Relaxed surfaces of SrAlZn (Pnma)

Miller indices refer to the conventional cell with roughly a = 7.8 Å, b = 4.7 Å, c = 8.1 Å. A slab's termination, or an adsorbate's site, needn't be the most stable one. Unless it was free, the lattice is the bulk crystal's, which may come from another functional.

A (101) slab (8 Al, 8 Sr and 8 Zn atoms), relaxed in r2SCAN:
24
Lattice="4.6604 0 0 0 11.1712 0 0 0 24.4273" pbc="T T F"
Sr 1.165 7.65 7.589
Sr 3.495 2.013 7.66
Al 3.495 5.364 8.304
Zn 1.165 10.898 8.278
Zn 1.165 4.231 8.847
Al 3.495 9.894 8.782
Al 1.165 1.754 9.905
Zn 3.495 7.458 9.875
Al 1.165 6.289 10.695
Zn 3.495 0.733 10.849
Sr 3.495 3.987 11.212
Sr 1.165 9.645 11.214
Sr 1.165 1.765 13.215
Sr 3.495 7.278 13.213
Zn 1.165 5.018 13.579
Al 3.495 10.634 13.733
Al 3.495 3.998 14.522
Zn 1.165 9.465 14.553
Zn 3.495 1.521 15.58
Al 1.165 7.029 15.645
Al 1.165 0.388 16.124
Zn 3.495 6.025 16.15
Sr 1.165 3.739 16.767
Sr 3.495 9.273 16.838
